Relaxed structures: Y2Ga3Al3

Films of Y2Ga3Al3 were cut with (0001) or (10-11) faces. Each has the bulk's composition, and bare surfaces. Indices refer to the conventional cell of the ordered crystal (R-3m). The in-plane lattice was held at the bulk's, and all atoms relaxed.

Y2Ga3Al3 (R-3m), relaxed in PBEsol:
{"group": "R-3m", "cell": {"a": 6.123, "c": 27.805}, "sites": [["Al", "18h", 0.0398, 0.5199, 0.1246], ["Ga", "18h", 0.0008, 0.5004, 0.7092], ["Y", "6c", 0, 0, 0.128], ["Y", "6c", 0, 0, 0.2905]]}

The (0001) surface of Y2Ga3Al3 (R-3m), 9.3 Å film, relaxed in r2SCAN:
16
Lattice="6.1907 0 0 -3.0954 5.3613 0 0 0 19.9038" pbc="T T F"
Ga 1.727 0.997 6.543
Ga 4.464 0.997 6.543
Ga 3.095 3.367 6.543
Y 0 3.574 6.552
Y 0 0 8.787
Al 3.095 0.201 8.82
Al 1.722 2.58 8.82
Al 4.469 2.58 8.82
Al 1.722 0.994 11.084
Al 4.469 0.994 11.084
Al 3.095 3.374 11.084
Y 0 3.574 11.117
Y 0 0 13.352
Ga 3.095 0.207 13.361
Ga 1.727 2.577 13.361
Ga 4.464 2.577 13.361

The (0001) surface of Y2Ga3Al3 (R-3m), 9.3 Å film, relaxed in PBEsol:
16
Lattice="6.1235 0 0 -3.0618 5.3031 0 0 0 19.9038" pbc="T T F"
Ga 1.657 0.957 6.486
Ga 4.467 0.957 6.486
Ga 3.062 3.39 6.486
Y 0 3.535 6.513
Y 0 0 8.826
Al 3.062 0.175 8.8
Al 1.682 2.564 8.8
Al 4.442 2.564 8.8
Al 1.682 0.971 11.104
Al 4.442 0.971 11.104
Al 3.062 3.361 11.104
Y 0 3.535 11.078
Y 0 0 13.391
Ga 3.062 0.145 13.418
Ga 1.657 2.579 13.418
Ga 4.467 2.579 13.418

The (10-11) surface of Y2Ga3Al3 (R-3m), 10.4 Å film, relaxed in r2SCAN:
32
Lattice="9.9598 -0.0223 0 -1.9108 5.8885 0 0 0 22.0844" pbc="T T F"
Y 4.797 4.811 6.49
Al 5.799 1.882 6.563
Ga 8.475 1.261 6.983
Ga 7.601 3.955 6.983
Ga 1.557 0.505 7.344
Y 0.505 3.418 7.41
Al 3.36 2.512 7.74
Al 2.284 5.828 7.74
Al 6.627 0.724 8.947
Al 5.79 3.305 8.947
Ga 8.476 2.751 9.5
Y 7.557 5.707 9.594
Ga 1.503 2.067 9.89
Ga 0.52 5.098 9.89
Al 4.177 1.356 10.07
Y 3.361 4.345 10.364
Y 6.585 2.137 11.72
Al 5.768 5.126 12.015
Ga 9.426 1.383 12.195
Ga 8.442 4.414 12.195
Y 2.388 0.775 12.491
Ga 1.469 3.731 12.584
Al 4.156 3.176 13.137
Al 3.318 5.757 13.137
Al 7.661 0.653 14.344
Al 6.585 3.97 14.344
Ga 0.34 0.11 14.741
Y -0.52 3.086 14.675
Ga 2.345 2.526 15.101
Ga 1.47 5.22 15.101
Al 4.146 4.6 15.521
Y 5.148 1.671 15.594

The (10-11) surface of Y2Ga3Al3 (R-3m), 10.4 Å film, relaxed in PBEsol:
32
Lattice="9.9198 0 0 -1.8901 5.8245 0 0 0 22.0844" pbc="T T F"
Y 4.778 4.769 6.5
Al 5.812 1.886 6.592
Ga 8.518 1.188 6.962
Ga 7.592 4.04 6.962
Ga 1.504 0.488 7.353
Y 0.499 3.381 7.4
Al 3.329 2.51 7.756
Al 2.279 5.747 7.756
Al 6.625 0.7 8.961
Al 5.774 3.324 8.961
Ga 8.463 2.746 9.482
Y 7.554 5.67 9.658
Ga 1.474 2.07 9.883
Ga 0.519 5.014 9.883
Al 4.168 1.352 10.077
Y 3.345 4.304 10.399
Y 6.575 2.134 11.685
Al 5.752 5.086 12.008
Ga 9.401 1.424 12.201
Ga 8.446 4.368 12.201
Y 2.366 0.768 12.427
Ga 1.457 3.692 12.602
Al 4.146 3.114 13.123
Al 3.295 5.738 13.123
Al 7.641 0.691 14.328
Al 6.591 3.927 14.328
Ga 0.386 0.125 14.731
Y -0.499 3.057 14.684
Ga 2.328 2.398 15.123
Ga 1.402 5.25 15.123
Al 4.107 4.552 15.492
Y 5.142 1.668 15.584
